Relaxed surfaces of SnSr2O4 (P42/ncm)

Miller indices refer to the conventional cell with roughly a = 5.7 Å, c = 12.6 Å. A slab's termination, or an adsorbate's site, needn't be the most stable one. Unless it was free, the lattice is the bulk crystal's, which may come from another functional.

A (001) slab (16 O, 4 Sn and 8 Sr atoms), relaxed in r2SCAN:
28
Lattice="5.7723 0 0 0 5.7723 0 0 0 25.7228" pbc="T T F"
O 5.511 3.148 7.724
O 3.148 5.511 7.724
Sr 3.003 3.003 7.927
Sr 5.655 5.655 7.927
O 1.443 1.443 9.369
Sn 2.881 0.006 9.727
O 4.329 1.443 9.74
Sn 0.006 2.881 9.727
O 1.443 4.329 9.74
O 4.329 4.329 10.083
Sr 0.065 0.065 11.582
Sr 2.821 2.821 11.582
O 2.656 0.23 11.765
O 0.23 2.656 11.765
O 3.117 3.117 13.958
O 5.542 5.542 13.958
Sr 5.707 2.951 14.141
Sr 2.951 5.707 14.141
O 1.443 1.443 15.64
O 4.329 1.443 15.983
Sn 2.892 2.892 15.996
O 1.443 4.329 15.983
Sn 5.767 5.767 15.996
O 4.329 4.329 16.354
Sr 2.769 0.117 17.796
Sr 0.117 2.769 17.796
O 0.262 0.262 17.999
O 2.625 2.625 17.999

A (100) slab (32 O, 8 Sn and 16 Sr atoms), relaxed in r2SCAN with the first 24 atoms held:
56
Lattice="5.7723 0 0 0 12.503 0 0 0 26.9446" pbc="T T F"
O 3.096 4.216 11.819
O 5.562 10.467 11.819
Sn 0 0 12.029
Sr 5.705 4.416 11.962
Sn 2.886 6.251 12.029
Sr 2.953 10.668 11.962
Sr 2.819 1.835 12.096
Sr 0.067 8.087 12.096
O 0.21 2.036 12.239
O 2.676 8.287 12.239
O 4.329 0 13.472
O 1.443 5.942 13.472
O 4.329 6.251 13.472
O 1.443 12.194 13.472
O 2.676 2.036 14.705
O 0.21 8.287 14.705
Sr 0.067 1.835 14.848
Sr 2.819 8.087 14.848
Sn 2.886 0 14.915
Sn 0 6.251 14.915
Sr 2.953 4.416 14.982
Sr 5.705 10.668 14.982
O 5.562 4.216 15.125
O 3.096 10.467 15.125
O 1.884 6.192 8.065
O 4.764 12.447 8.063
O 2.581 1.956 8.908
O 5.579 8.223 8.906
Sr 3.011 8.104 9.026
Sn 3.089 0.026 9.121
Sr 0.092 1.838 9.099
Sn 0.201 6.266 9.111
O 5.526 4.289 9.202
Sr 2.979 4.364 9.211
Sr 0.098 10.614 9.202
O 2.754 10.527 9.252
O 4.22 6.443 10.445
O 1.354 0.031 10.454
O 4.2 0.301 10.772
O 1.264 6.276 10.805
O 1.264 0.025 16.14
O 4.2 6.552 16.172
O 4.22 0.191 16.5
O 1.354 6.282 16.491
O 2.754 4.276 17.693
Sr 0.098 4.362 17.742
O 5.526 10.541 17.742
Sr 2.979 10.615 17.733
Sn 0.201 0.014 17.834
Sn 3.089 6.278 17.823
Sr 0.092 8.089 17.845
Sr 3.011 1.853 17.918
O 5.579 1.972 18.039
O 2.581 8.208 18.037
O 4.764 6.195 18.882
O 1.884 12.443 18.88

A (110) slab (48 O, 12 Sn and 24 Sr atoms), relaxed in r2SCAN with the first 28 atoms held:
84
Lattice="8.1633 0 0 0 12.503 0 0 0 25.9012" pbc="T T F"
O 0 0.309 11.782
Sr 2.136 1.835 11.782
Sr 6.028 1.835 11.782
O 1.744 4.216 11.782
O 6.42 4.216 11.782
O 4.082 5.942 11.782
Sn 2.041 6.251 11.782
Sn 6.122 6.251 11.782
O 0 6.561 11.782
O 2.338 8.287 11.782
O 5.825 8.287 11.782
Sr 1.946 10.668 11.782
Sr 6.217 10.668 11.782
O 4.082 12.194 11.782
O 4.082 2.036 13.525
O 0 10.467 13.525
Sr 0 4.416 13.728
Sr 4.082 8.087 13.728
Sn 0 0 13.822
O 2.041 0 13.822
Sn 4.082 0 13.822
O 6.122 0 13.822
O 2.041 6.251 13.822
O 6.122 6.251 13.822
Sr 4.082 4.416 13.917
Sr 0 8.087 13.917
O 0 2.036 14.12
O 4.082 10.467 14.12
O 4.082 0.204 7.643
O 0 12.299 7.643
O 0 6.162 7.723
Sn 2.041 6.251 7.745
O 4.082 6.341 7.723
Sn 6.122 6.251 7.745
Sr 2.054 1.87 7.907
Sr 6.109 1.87 7.907
O 2.127 4.227 7.871
O 6.036 4.227 7.871
O 1.954 8.276 7.871
O 6.209 8.276 7.871
Sr 2.028 10.633 7.907
Sr 6.136 10.633 7.907
O 0 2.051 9.437
O 4.082 10.452 9.437
Sr 4.082 4.477 9.624
Sr 0 8.026 9.624
Sn 0 0.022 9.7
Sr 0 4.447 9.741
Sr 4.082 8.056 9.741
Sn 4.082 12.481 9.7
O 2.041 0 9.779
O 6.122 0 9.779
O 2.041 6.251 9.768
O 6.122 6.251 9.768
O 4.082 2.043 9.891
O 0 10.46 9.891
O 4.082 0.247 15.829
O 0 6.052 15.83
O 4.082 6.451 15.83
O 0 12.256 15.829
Sr 1.968 1.788 15.915
Sr 6.195 1.788 15.915
O 2.226 4.201 15.923
O 5.937 4.201 15.923
Sn 2.041 6.251 15.909
Sn 6.122 6.251 15.909
O 1.856 8.302 15.923
O 6.308 8.302 15.923
Sr 2.114 10.715 15.915
Sr 6.049 10.715 15.915
O 0 1.988 17.629
O 4.082 10.515 17.629
Sr 0 4.379 17.697
Sr 4.082 4.383 17.712
Sr 0 8.12 17.712
Sr 4.082 8.124 17.697
O 2.041 0 17.836
O 6.122 0 17.836
Sn 4.082 0.055 17.852
O 4.082 2.056 17.919
O 0 10.447 17.919
Sn 0 12.448 17.852
O 2.041 6.251 17.974
O 6.122 6.251 17.974
